Relaxed structures from a DFT study of Zn on Ga's site at the I1 stacking fault on (0001) in GaN (P63mc)

They can include metastable forms and reference structures, such as a clean host or a free molecule. Learned potentials proposed many of the starting structures, and made any amorphous part.

A guest at one site (Ga107N108Zn, charge -1), relaxed in r2SCAN:
216
Lattice="9.551 -5.5143 0 0 11.0286 0 -1.5918 0.9191 23.3344" pbc="T T T"
N 4.775 -2.757 1.946
N 7.959 -2.758 1.946
N -0.001 0 1.946
N 3.183 0 1.945
N 6.367 0 1.945
N 1.591 2.757 1.945
N 4.775 2.757 1.945
N 7.959 2.757 1.946
N 0 5.514 1.946
N 3.183 5.514 1.946
N 6.367 5.514 1.945
N 1.591 8.271 1.945
Ga 6.367 -3.677 2.592
Ga 1.591 -0.92 2.591
Ga 4.775 -0.919 2.592
Ga 7.958 -0.919 2.591
Ga 0 1.838 2.593
Ga 3.183 1.838 2.592
Ga 6.367 1.838 2.592
Ga 1.591 4.594 2.593
Ga 4.775 4.595 2.591
Ga 7.959 4.595 2.592
Ga 0 7.352 2.592
Ga 3.183 7.352 2.592
N 4.776 -0.92 4.538
N 7.958 -0.919 4.536
N 0 1.838 4.537
N 3.183 1.838 4.537
N 6.368 1.837 4.538
N 1.591 4.595 4.537
N 4.776 4.595 4.536
N 7.958 4.595 4.538
N 0 7.353 4.538
N 3.183 7.353 4.538
N 6.366 7.351 4.538
N 1.591 10.108 4.536
Ga 4.775 -2.758 5.188
Ga 7.959 -2.757 5.187
Ga 0 0 5.187
Ga 3.183 0 5.187
Ga 6.367 0 5.189
Ga 1.591 2.757 5.195
Ga 4.775 2.757 5.187
Ga 7.959 2.757 5.188
Ga -0.001 5.514 5.187
Ga 3.184 5.514 5.187
Ga 6.367 5.514 5.189
Ga 1.591 8.271 5.189
N 4.775 -2.758 7.133
N 7.955 -2.755 7.126
N 3.183 -0.005 7.127
N 6.365 0.001 7.134
N 1.591 2.757 7.133
N 4.779 2.76 7.127
N 7.959 2.757 7.133
N -0.005 5.515 7.126
N 3.187 5.515 7.127
N 6.369 5.515 7.134
N 1.591 8.269 7.134
N 0 11.024 7.127
Ga 6.369 -3.674 7.783
Ga 1.591 -0.918 7.781
Ga 4.772 -0.919 7.783
Ga 7.96 -0.92 7.781
Ga -0.001 1.837 7.796
Ga 3.184 1.837 7.796
Ga 6.365 1.84 7.783
Ga 1.591 4.596 7.796
Ga 4.774 4.594 7.781
Ga 7.962 4.596 7.783
Ga -0.001 7.349 7.783
Ga 3.184 7.349 7.783
N 1.591 -0.92 9.729
N 4.782 -0.929 9.731
N 7.959 -0.919 9.729
N -0.058 1.805 9.707
N 3.241 1.805 9.707
N 6.378 1.837 9.731
N 4.775 4.595 9.729
N 7.952 4.586 9.731
N 1.592 4.661 9.707
N -0.005 7.362 9.731
N 3.188 7.362 9.731
N 6.356 7.351 9.731
Ga 4.775 -2.758 10.368
Ga 7.97 -2.767 10.36
Ga -0.003 0.014 10.36
Ga 3.186 0.014 10.36
Ga 6.368 -0.001 10.363
Ga 4.764 2.747 10.36
Zn 1.592 2.757 10.377
Ga 7.959 2.757 10.368
Ga 0.013 5.509 10.36
Ga 3.17 5.509 10.36
Ga 6.365 5.513 10.363
Ga 1.591 8.273 10.363
N 4.775 -2.758 12.327
N 7.957 -2.756 12.325
N 3.183 -0.003 12.325
N 6.365 0 12.324
N 4.777 2.759 12.325
N 7.959 2.757 12.327
N -0.003 5.515 12.325
N 3.186 5.515 12.325
N 6.368 5.515 12.324
N 1.591 8.269 12.324
N 0 11.025 12.325
N 1.591 2.757 12.404
Ga 7.963 -4.593 12.956
Ga 3.182 -1.836 12.958
Ga 6.369 -1.839 12.958
Ga 1.591 0.932 12.959
Ga 4.771 0.921 12.956
Ga 7.96 0.917 12.958
Ga 0.011 3.669 12.959
Ga 3.172 3.669 12.959
Ga 6.364 3.675 12.958
Ga 1.591 6.428 12.956
Ga 4.774 6.431 12.958
Ga 0.001 9.192 12.958
N 7.959 -4.595 14.918
N 6.365 -1.838 14.918
N 1.591 0.909 14.931
N 4.775 0.919 14.918
N 7.957 0.92 14.918
N -0.009 3.68 14.931
N 3.191 3.68 14.931
N 6.368 3.676 14.918
N 1.591 6.432 14.918
N 4.776 6.434 14.918
N -0.001 9.188 14.918
N 3.183 9.188 14.918
Ga 4.775 -2.758 15.549
Ga 6.366 0 15.549
Ga 1.591 2.757 15.538
Ga 7.959 2.757 15.549
Ga 6.368 5.514 15.549
Ga 1.591 8.27 15.549
Ga 7.958 -2.756 15.552
Ga 3.183 -0.002 15.552
Ga 4.776 2.758 15.552
Ga -0.002 5.514 15.552
Ga 3.185 5.514 15.552
Ga 0 11.027 15.552
N 4.775 -2.758 17.508
N 7.957 -2.759 17.511
N 3.185 -0.002 17.511
N 6.367 -0.001 17.508
N 1.591 2.757 17.505
N 4.777 2.756 17.511
N 7.959 2.757 17.508
N 0 5.516 17.511
N 3.183 5.516 17.511
N 6.367 5.514 17.508
N 1.591 8.272 17.508
N -0.002 11.027 17.511
Ga 3.183 -1.839 18.143
Ga 6.367 -1.839 18.143
Ga 1.591 0.92 18.139
Ga 4.776 0.918 18.144
Ga 7.959 0.919 18.143
Ga 0.001 3.675 18.139
Ga 3.182 3.675 18.139
Ga 6.367 3.676 18.143
Ga 1.591 6.434 18.144
Ga 4.775 6.433 18.143
Ga 7.958 6.433 18.144
Ga -0.001 9.19 18.143
N 7.958 -4.596 20.1
N 6.366 -1.838 20.099
N 1.591 0.919 20.097
N 4.775 0.918 20.1
N 7.958 0.919 20.099
N -0.001 3.676 20.097
N 3.183 3.676 20.097
N 6.367 3.676 20.099
N 1.591 6.433 20.1
N 4.776 6.433 20.099
N 0 9.19 20.099
N 3.183 9.19 20.099
Ga 4.775 -2.758 20.737
Ga 7.959 -2.757 20.736
Ga 0 0 20.736
Ga 3.183 0 20.736
Ga 6.367 0 20.737
Ga 1.591 2.757 20.735
Ga 4.775 2.757 20.736
Ga 7.959 2.757 20.737
Ga -0.001 5.513 20.736
Ga 3.183 5.513 20.736
Ga 6.367 5.514 20.737
Ga 1.591 8.271 20.737
N 4.775 -2.757 22.689
N 7.959 -2.757 22.689
N 0 0 22.689
N 3.183 0 22.688
N 6.367 0 22.69
N 1.591 2.757 22.688
N 4.775 2.757 22.688
N 7.959 2.757 22.689
N -0.001 5.514 22.688
N 3.183 5.514 22.689
N 6.367 5.514 22.689
N 1.591 8.271 22.689
Ga 3.183 -1.838 23.331
Ga 6.367 -1.839 23.331
Ga -1.592 0.919 23.331
Ga 1.591 0.919 23.331
Ga 4.775 0.919 23.33
Ga 0 3.676 23.33
Ga 3.183 3.676 23.331
Ga 6.367 3.676 23.331
Ga -1.592 6.433 23.331
Ga 1.591 6.433 23.331
Ga 4.775 6.433 23.331
Ga 0 9.19 23.331

A guest at one site (Ga107N108Zn, charge -1), relaxed in r2SCAN:
216
Lattice="9.551 -5.5143 0 0 11.0286 0 -1.5918 0.9191 23.3344" pbc="T T T"
N 4.776 -2.757 1.946
N 7.959 -2.757 1.947
N 0 0 1.946
N 3.184 0 1.946
N 6.368 0 1.946
N 1.592 2.757 1.946
N 4.775 2.757 1.946
N 7.959 2.757 1.947
N 0 5.514 1.947
N 3.184 5.514 1.947
N 6.368 5.514 1.947
N 1.592 8.271 1.946
Ga 6.368 -3.676 2.589
Ga 1.592 -0.919 2.588
Ga 4.776 -0.919 2.588
Ga 7.959 -0.919 2.589
Ga 0 1.838 2.589
Ga 3.184 1.838 2.588
Ga 6.367 1.838 2.588
Ga 1.592 4.595 2.589
Ga 4.776 4.595 2.589
Ga 7.96 4.595 2.589
Ga 0.001 7.352 2.589
Ga 3.184 7.353 2.588
N 6.368 -3.676 4.538
N 1.592 -0.919 4.538
N 4.776 -0.919 4.538
N 7.96 -0.92 4.538
N 0 1.838 4.538
N 3.184 1.838 4.538
N 6.367 1.838 4.537
N 1.592 4.595 4.538
N 4.776 4.595 4.538
N 7.959 4.595 4.538
N 0.001 7.353 4.538
N 3.184 7.353 4.537
Ga 4.776 -2.758 5.184
Ga 7.96 -2.758 5.185
Ga 0 0 5.185
Ga 3.184 0 5.185
Ga 6.368 0 5.184
Ga 1.592 2.757 5.185
Ga 4.775 2.757 5.185
Ga 7.959 2.756 5.184
Ga 0 5.515 5.184
Ga 3.184 5.515 5.184
Ga 6.367 5.514 5.184
Ga 1.592 8.272 5.185
N 7.96 -2.758 7.131
N 0 0 7.13
N 3.184 0 7.13
N 6.369 0 7.129
N 1.592 2.757 7.13
N 4.775 2.757 7.131
N 7.959 2.755 7.129
N -0.001 5.515 7.129
N 3.185 5.516 7.129
N 6.366 5.514 7.129
N 1.592 8.272 7.131
N 4.776 8.27 7.129
Ga 6.368 -3.677 7.781
Ga 1.592 -0.918 7.784
Ga 4.777 -0.92 7.778
Ga 7.96 -0.92 7.781
Ga 0.002 1.837 7.784
Ga 3.182 1.837 7.784
Ga 6.367 1.837 7.781
Ga 1.592 4.597 7.778
Ga 4.775 4.595 7.781
Ga 7.958 4.594 7.778
Ga 0 7.353 7.781
Ga 3.184 7.353 7.781
N 1.592 -0.918 9.725
N 4.783 -0.924 9.715
N 7.962 -0.92 9.727
N 0.001 1.837 9.725
N 3.183 1.837 9.725
N 6.366 1.836 9.727
N 1.592 4.604 9.715
N 4.773 4.594 9.727
N 7.952 4.591 9.715
N 6.369 7.35 9.727
N -0.001 7.355 9.727
N 3.185 7.355 9.727
Ga 4.778 -2.755 10.374
Ga 7.965 -2.761 10.375
Ga 3.186 -0.002 10.387
Ga 6.367 -0.004 10.374
Ga 1.592 2.76 10.387
Ga 4.77 2.754 10.375
Ga 7.957 2.759 10.374
Ga 0.003 5.515 10.374
Ga 3.181 5.515 10.374
Ga 6.368 5.511 10.374
Ga 1.592 8.278 10.375
Ga -0.003 11.027 10.387
N 7.96 -2.758 12.324
N 3.24 -0.033 12.299
N 6.379 -0.003 12.323
N 7.951 2.748 12.323
N 1.592 2.822 12.299
N 4.775 2.756 12.324
N -0.003 5.525 12.323
N 3.187 5.525 12.323
N 6.356 5.511 12.323
N 1.592 8.272 12.324
N 4.784 8.263 12.323
N -0.056 10.996 12.299
Ga 3.188 -1.824 12.956
Ga 6.371 -1.84 12.961
Zn 1.592 0.919 12.962
Ga 4.765 0.908 12.956
Ga 7.959 0.919 12.963
Ga 0.015 3.672 12.956
Ga 3.169 3.672 12.956
Ga 6.364 3.674 12.961
Ga 1.592 6.437 12.961
Ga 4.776 6.433 12.963
Ga 7.97 6.422 12.956
Ga -0.004 9.205 12.956
N 3.186 -1.84 14.918
N 6.368 -1.839 14.919
N 4.778 0.918 14.918
N 7.959 0.919 14.92
N 0 3.678 14.918
N 3.184 3.679 14.918
N 6.367 3.676 14.919
N 1.592 6.434 14.919
N 4.776 6.433 14.92
N 7.957 6.432 14.918
N -0.002 9.189 14.918
N 1.592 0.919 14.991
Ga 4.774 -2.756 15.549
Ga 7.964 -2.76 15.546
Ga 0.013 0.007 15.548
Ga 3.171 0.007 15.548
Ga 6.365 0.001 15.549
Ga 1.592 2.743 15.548
Ga 4.771 2.754 15.546
Ga 7.961 2.759 15.549
Ga 0.001 5.512 15.549
Ga 3.183 5.512 15.549
Ga 6.37 5.515 15.549
Ga 1.592 8.276 15.546
N 4.777 -2.758 17.51
N 7.96 -2.758 17.509
N 3.192 -0.005 17.521
N 6.369 -0.001 17.51
N 1.592 2.766 17.521
N 4.775 2.757 17.509
N 7.958 2.756 17.51
N 0 5.516 17.51
N 3.184 5.516 17.51
N 6.366 5.514 17.51
N 1.592 8.272 17.509
N -0.008 11.024 17.521
Ga 3.185 -1.838 18.143
Ga 6.369 -1.839 18.14
Ga 1.592 0.919 18.129
Ga 4.776 0.918 18.142
Ga 7.959 0.919 18.141
Ga 0.001 3.677 18.142
Ga 3.183 3.677 18.143
Ga 6.366 3.675 18.14
Ga 1.592 6.434 18.14
Ga 4.776 6.433 18.141
Ga 7.959 6.432 18.142
Ga -0.001 9.191 18.143
N 7.958 -4.594 20.102
N 6.367 -1.838 20.1
N 1.592 0.919 20.097
N 4.778 0.92 20.102
N 7.959 0.919 20.1
N -0.002 3.677 20.102
N 3.186 3.677 20.103
N 6.368 3.676 20.1
N 1.592 6.433 20.1
N 4.776 6.433 20.1
N 0 9.188 20.103
N 3.184 9.188 20.103
Ga 4.776 -2.757 20.735
Ga 7.959 -2.757 20.735
Ga 0.001 0 20.731
Ga 3.183 0 20.731
Ga 6.368 0 20.735
Ga 1.592 2.756 20.731
Ga 4.776 2.757 20.735
Ga 7.959 2.757 20.735
Ga 0 5.514 20.735
Ga 3.184 5.514 20.735
Ga 6.367 5.514 20.735
Ga 1.592 8.271 20.735
N 4.776 -2.757 22.691
N 7.959 -2.757 22.691
N 0 0 22.689
N 3.184 0 22.689
N 6.368 0 22.691
N 1.592 2.757 22.689
N 4.776 2.757 22.691
N 7.959 2.757 22.691
N 0 5.515 22.691
N 3.184 5.515 22.691
N 6.367 5.514 22.691
N 1.592 8.271 22.691
Ga 3.184 -1.838 23.327
Ga 6.368 -1.838 23.329
Ga -1.591 0.919 23.328
Ga 1.592 0.919 23.327
Ga 4.775 0.919 23.327
Ga 0.001 3.676 23.328
Ga 3.183 3.676 23.327
Ga 6.367 3.676 23.329
Ga -1.592 6.433 23.329
Ga 1.592 6.433 23.329
Ga 4.776 6.433 23.329
Ga 0 9.191 23.327

A guest at one site (Ga107N108Zn, charge -1), relaxed in r2SCAN:
216
Lattice="9.551 -5.5143 0 0 11.0286 0 -1.5918 0.9191 23.3344" pbc="T T T"
Ga 4.775 -2.757 -0.001
Ga 7.959 -2.757 -0.001
Ga 0 0 -0.002
Ga 3.184 0.001 0
Ga 6.368 0 -0.002
Ga 1.592 2.757 0
Ga 4.775 2.757 0
Ga 7.959 2.757 -0.001
Ga 0 5.514 -0.001
Ga 3.184 5.515 -0.002
Ga 6.368 5.514 -0.001
Ga 1.592 8.271 -0.001
N 4.775 -2.758 1.945
N 7.958 -2.757 1.945
N 3.184 0 1.944
N 6.368 -0.001 1.943
N 1.592 2.757 1.944
N 4.775 2.757 1.944
N 7.96 2.758 1.945
N -0.001 5.515 1.945
N 3.184 5.515 1.943
N 6.368 5.515 1.945
N 1.592 8.27 1.945
N -0.001 11.028 1.943
Ga 6.367 -3.676 2.595
Ga 1.592 -0.919 2.594
Ga 4.776 -0.919 2.594
Ga 7.959 -0.919 2.596
Ga 0 1.838 2.594
Ga 3.184 1.838 2.602
Ga 6.367 1.838 2.594
Ga 1.592 4.595 2.594
Ga 4.775 4.595 2.594
Ga 7.959 4.595 2.596
Ga 0 7.352 2.595
Ga 3.184 7.352 2.596
N 6.367 -3.676 4.54
N 4.78 -0.921 4.533
N 7.961 -0.92 4.541
N -0.003 1.835 4.533
N 3.184 1.838 4.539
N 6.371 1.835 4.533
N 1.593 4.6 4.533
N 4.775 4.6 4.533
N 7.957 4.594 4.541
N 0 7.352 4.54
N 3.184 7.354 4.541
N 1.588 10.108 4.533
Ga 4.776 -2.754 5.19
Ga 7.961 -2.759 5.19
Ga 0.002 0.001 5.188
Ga 3.184 -0.001 5.203
Ga 6.366 0.001 5.188
Ga 1.591 2.758 5.203
Ga 4.776 2.758 5.203
Ga 7.957 2.755 5.19
Ga 0.003 5.513 5.19
Ga 3.184 5.512 5.188
Ga 6.364 5.513 5.19
Ga 1.591 8.274 5.19
N 7.947 -2.756 7.137
N 3.184 -0.067 7.113
N 0.001 0 7.136
N 6.367 0 7.136
N 1.534 2.791 7.113
N 4.833 2.791 7.113
N 7.971 2.758 7.137
N -0.007 5.524 7.137
N 3.184 5.514 7.136
N 6.374 5.524 7.137
N 1.587 8.261 7.137
N 4.78 8.261 7.137
Ga 6.367 -3.676 7.776
Ga 1.606 -0.915 7.768
Ga 4.761 -0.915 7.768
Ga 7.957 -0.918 7.771
Ga 0.011 1.849 7.768
Zn 3.184 1.838 7.782
Ga 6.356 1.849 7.768
Ga 1.588 4.581 7.768
Ga 4.779 4.581 7.768
Ga 7.961 4.596 7.771
Ga 3.184 7.35 7.771
Ga 0 7.352 7.776
N 6.367 -3.676 9.734
N 4.775 -0.921 9.731
N 7.958 -0.919 9.729
N -0.002 1.84 9.731
N 6.369 1.84 9.731
N 1.59 4.596 9.731
N 4.778 4.596 9.731
N 7.96 4.596 9.729
N 0 7.352 9.734
N 3.184 7.351 9.729
N 1.592 10.107 9.731
N 3.184 1.838 9.805
Ga 4.774 -2.755 10.36
Ga 7.962 -2.757 10.36
Ga 0.004 0.002 10.356
Ga 3.184 0.015 10.361
Ga 6.363 0.002 10.356
Ga 1.604 2.75 10.361
Ga 4.763 2.75 10.361
Ga 7.957 2.757 10.36
Ga 0.001 5.512 10.36
Ga 3.184 5.509 10.356
Ga 6.366 5.512 10.36
Ga 1.593 8.274 10.36
N 7.957 -2.755 12.323
N 0.001 0.001 12.321
N 3.184 -0.009 12.336
N 6.366 0.001 12.321
N 1.584 2.762 12.336
N 4.784 2.762 12.336
N 7.961 2.759 12.323
N -0.002 5.515 12.323
N 3.184 5.513 12.321
N 6.37 5.515 12.323
N 1.592 8.269 12.323
N 4.775 8.269 12.323
Ga 7.961 -4.594 12.956
Ga 6.365 -1.837 12.956
Ga 1.595 0.921 12.956
Ga 4.773 0.921 12.956
Ga 7.957 0.92 12.956
Ga -0.002 3.677 12.961
Ga 3.184 3.673 12.956
Ga 6.369 3.677 12.961
Ga 1.592 6.431 12.956
Ga 4.776 6.431 12.956
Ga 0.002 9.191 12.956
Ga 3.184 9.188 12.961
N 7.96 -4.595 14.915
N 6.366 -1.838 14.915
N 1.591 0.919 14.918
N 4.776 0.919 14.918
N 7.959 0.92 14.915
N -0.003 3.678 14.92
N 3.184 3.677 14.918
N 6.37 3.678 14.92
N 1.591 6.432 14.915
N 4.776 6.432 14.915
N 0.001 9.191 14.915
N 3.184 9.187 14.92
Ga 0.001 0 15.549
Ga 3.184 -0.001 15.548
Ga 6.367 0 15.549
Ga 1.591 2.757 15.548
Ga 4.776 2.757 15.548
Ga 3.184 5.514 15.549
Ga 4.776 -2.758 15.55
Ga 7.958 -2.757 15.55
Ga 7.96 2.758 15.55
Ga -0.001 5.515 15.55
Ga 6.368 5.515 15.55
Ga 1.592 8.27 15.55
N 4.776 -2.758 17.506
N 7.959 -2.757 17.506
N 0 0 17.506
N 3.184 0 17.505
N 6.368 0 17.506
N 1.592 2.757 17.505
N 4.776 2.757 17.505
N 7.96 2.757 17.506
N 0 5.515 17.506
N 3.184 5.515 17.506
N 6.368 5.515 17.506
N 1.591 8.271 17.506
Ga 7.959 -4.595 18.144
Ga 3.184 -1.838 18.143
Ga 6.367 -1.838 18.144
Ga 1.592 0.919 18.143
Ga 4.775 0.919 18.143
Ga 7.959 0.919 18.144
Ga 0 3.676 18.143
Ga 3.184 3.676 18.143
Ga 6.367 3.676 18.143
Ga 1.592 6.433 18.144
Ga 4.775 6.433 18.144
Ga 0 9.191 18.144
N 7.959 -4.595 20.096
N 3.184 -1.838 20.096
N 6.367 -1.838 20.096
N 1.592 0.919 20.095
N 4.776 0.919 20.096
N 7.959 0.919 20.096
N 0 3.676 20.096
N 3.184 3.676 20.095
N 6.368 3.676 20.096
N 1.592 6.433 20.096
N 4.775 6.433 20.096
N 0 9.191 20.096
Ga 4.775 -2.757 20.738
Ga 7.959 -2.757 20.738
Ga 0 0 20.738
Ga 3.184 0 20.738
Ga 6.367 0 20.738
Ga 1.592 2.757 20.737
Ga 4.776 2.757 20.738
Ga 7.959 2.757 20.738
Ga 0 5.514 20.738
Ga 3.184 5.514 20.738
Ga 6.367 5.514 20.738
Ga 1.592 8.272 20.738
N 4.776 -2.757 22.687
N 7.959 -2.757 22.687
N 0 0 22.687
N 3.184 0 22.687
N 6.368 0 22.686
N 1.592 2.757 22.686
N 4.776 2.757 22.687
N 7.959 2.757 22.687
N 0 5.514 22.687
N 3.184 5.514 22.687
N 6.367 5.514 22.686
N 1.592 8.272 22.686

A guest at one site (Ga107N108Zn, charge -1), relaxed in r2SCAN:
216
Lattice="9.551 -5.5143 0 0 11.0286 0 -1.5918 0.9191 23.3344" pbc="T T T"
N 4.776 -2.758 1.949
N 7.959 -2.757 1.949
N 0 0 1.95
N 3.184 0 1.947
N 6.368 0 1.95
N 1.592 2.757 1.947
N 4.776 2.757 1.947
N 7.96 2.757 1.949
N 0 5.514 1.949
N 3.184 5.514 1.95
N 6.368 5.514 1.949
N 1.592 8.271 1.949
Ga 6.368 -3.676 2.587
Ga 1.593 -0.919 2.586
Ga 4.776 -0.919 2.586
Ga 7.96 -0.919 2.587
Ga 0.001 1.838 2.586
Ga 3.184 1.838 2.585
Ga 6.367 1.838 2.586
Ga 1.592 4.595 2.586
Ga 4.776 4.594 2.586
Ga 7.96 4.595 2.587
Ga 0 7.352 2.587
Ga 3.184 7.352 2.587
N 6.368 -3.676 4.54
N 1.592 -0.919 4.539
N 4.776 -0.919 4.539
N 7.96 -0.919 4.54
N 0 1.838 4.539
N 3.184 1.838 4.538
N 6.368 1.838 4.539
N 1.592 4.595 4.539
N 4.776 4.595 4.539
N 7.96 4.595 4.54
N 0.001 7.352 4.54
N 3.184 7.352 4.54
Ga 4.776 -2.757 5.181
Ga 7.96 -2.758 5.182
Ga 0.001 0 5.181
Ga 3.184 0 5.181
Ga 6.368 0 5.181
Ga 1.592 2.757 5.181
Ga 4.776 2.757 5.181
Ga 7.96 2.757 5.181
Ga 0.001 5.514 5.182
Ga 3.184 5.514 5.181
Ga 6.368 5.514 5.181
Ga 1.592 8.271 5.181
N 4.776 -2.757 7.13
N 7.959 -2.758 7.131
N 0 0 7.131
N 3.184 0 7.131
N 6.368 0 7.13
N 1.592 2.757 7.129
N 4.776 2.757 7.131
N 7.96 2.757 7.13
N 0.001 5.514 7.131
N 3.184 5.514 7.131
N 6.367 5.514 7.13
N 1.592 8.272 7.13
Ga 6.367 -3.677 7.777
Ga 1.592 -0.919 7.777
Ga 4.777 -0.919 7.777
Ga 7.96 -0.919 7.777
Ga 0.001 1.838 7.777
Ga 3.184 1.838 7.777
Ga 6.368 1.837 7.777
Ga 1.592 4.594 7.777
Ga 4.776 4.595 7.777
Ga 7.959 4.595 7.777
Ga 0.001 7.353 7.777
Ga 3.184 7.353 7.777
N 1.592 -0.919 9.723
N 4.778 -0.92 9.723
N 7.96 -0.92 9.723
N 0.001 1.838 9.722
N 3.184 1.838 9.722
N 6.369 1.837 9.723
N 1.592 4.595 9.722
N 4.776 4.595 9.723
N 7.958 4.595 9.723
N 0.001 7.354 9.723
N 3.184 7.354 9.723
N 6.367 7.351 9.723
Ga 4.776 -2.757 10.372
Ga 7.96 -2.759 10.371
Ga 0 0 10.371
Ga 3.185 0 10.371
Ga 6.369 -0.001 10.373
Ga 1.592 2.757 10.378
Ga 4.776 2.756 10.371
Ga 7.96 2.757 10.372
Ga 0.002 5.514 10.371
Ga 3.183 5.514 10.371
Ga 6.367 5.513 10.373
Ga 1.592 8.272 10.373
N 4.776 -2.757 12.318
N 7.956 -2.76 12.312
N 3.188 -0.002 12.312
N 6.37 -0.002 12.32
N 1.592 2.757 12.318
N 4.779 2.754 12.312
N 7.96 2.757 12.318
N 0.001 5.518 12.312
N 3.183 5.518 12.312
N 6.366 5.513 12.32
N 1.592 8.274 12.32
N -0.004 11.027 12.312
Ga 7.961 -4.595 12.969
Ga 3.185 -1.835 12.971
Ga 6.37 -1.841 12.971
Ga 1.592 0.918 12.983
Ga 4.775 0.919 12.969
Ga 7.963 0.918 12.971
Ga 0 3.676 12.983
Ga 3.185 3.676 12.983
Ga 6.365 3.674 12.971
Ga 1.592 6.431 12.969
Ga 4.773 6.432 12.971
Ga 0 9.193 12.971
N 7.96 -4.595 14.917
N 6.356 -1.837 14.918
N 1.592 0.852 14.894
N 4.776 0.919 14.917
N 7.953 0.928 14.918
N -0.057 3.709 14.894
N 3.242 3.709 14.894
N 6.379 3.677 14.918
N 1.592 6.433 14.917
N 4.783 6.442 14.918
N -0.004 9.179 14.918
N 3.189 9.179 14.918
Ga 7.971 -2.747 15.548
Ga 0.015 0.004 15.548
Ga 3.17 0.004 15.548
Ga 4.765 2.767 15.548
Ga -0.003 5.499 15.548
Ga 3.187 5.499 15.548
Ga 4.776 -2.758 15.556
Ga 6.366 0.001 15.551
Zn 1.592 2.757 15.563
Ga 7.96 2.757 15.556
Ga 6.37 5.515 15.551
Ga 1.592 8.269 15.551
N 4.776 -2.757 17.514
N 7.958 -2.756 17.511
N 3.184 -0.003 17.511
N 6.367 0 17.51
N 4.778 2.758 17.511
N 7.96 2.757 17.514
N -0.002 5.515 17.511
N 3.186 5.515 17.511
N 6.368 5.514 17.51
N 1.592 8.27 17.51
N 0 11.026 17.511
N 1.592 2.757 17.587
Ga 7.964 -4.593 18.139
Ga 3.183 -1.836 18.142
Ga 6.37 -1.839 18.142
Ga 1.592 0.932 18.142
Ga 4.772 0.921 18.139
Ga 7.961 0.917 18.142
Ga 0.012 3.669 18.142
Ga 3.172 3.669 18.142
Ga 6.365 3.675 18.142
Ga 1.592 6.428 18.139
Ga 4.774 6.431 18.142
Ga 0.001 9.193 18.142
N 7.96 -4.595 20.102
N 6.366 -1.838 20.103
N 1.592 0.909 20.114
N 4.776 0.919 20.102
N 7.958 0.92 20.103
N -0.008 3.68 20.114
N 3.192 3.68 20.114
N 6.369 3.677 20.103
N 1.592 6.433 20.102
N 4.777 6.434 20.103
N 0 9.189 20.103
N 3.184 9.189 20.103
Ga 4.776 -2.757 20.733
Ga 7.959 -2.756 20.735
Ga 0.001 -0.001 20.735
Ga 3.184 -0.001 20.735
Ga 6.367 0 20.733
Ga 1.592 2.757 20.722
Ga 4.776 2.758 20.735
Ga 7.96 2.757 20.733
Ga -0.001 5.514 20.735
Ga 3.185 5.514 20.735
Ga 6.369 5.515 20.733
Ga 1.592 8.27 20.733
N 4.776 -2.757 22.693
N 7.958 -2.759 22.695
N 3.186 -0.001 22.695
N 6.368 -0.001 22.693
N 1.592 2.757 22.69
N 4.778 2.756 22.695
N 7.96 2.757 22.693
N 0 5.516 22.695
N 3.184 5.516 22.695
N 6.367 5.514 22.693
N 1.592 8.272 22.693
N -0.001 11.027 22.695
Ga 3.184 -1.839 23.327
Ga 6.368 -1.838 23.327
Ga -1.592 0.918 23.328
Ga 1.592 0.92 23.323
Ga 4.777 0.918 23.328
Ga 0.001 3.675 23.324
Ga 3.183 3.675 23.323
Ga 6.368 3.676 23.327
Ga -1.591 6.433 23.327
Ga 1.592 6.434 23.328
Ga 4.776 6.433 23.328
Ga 0 9.19 23.328
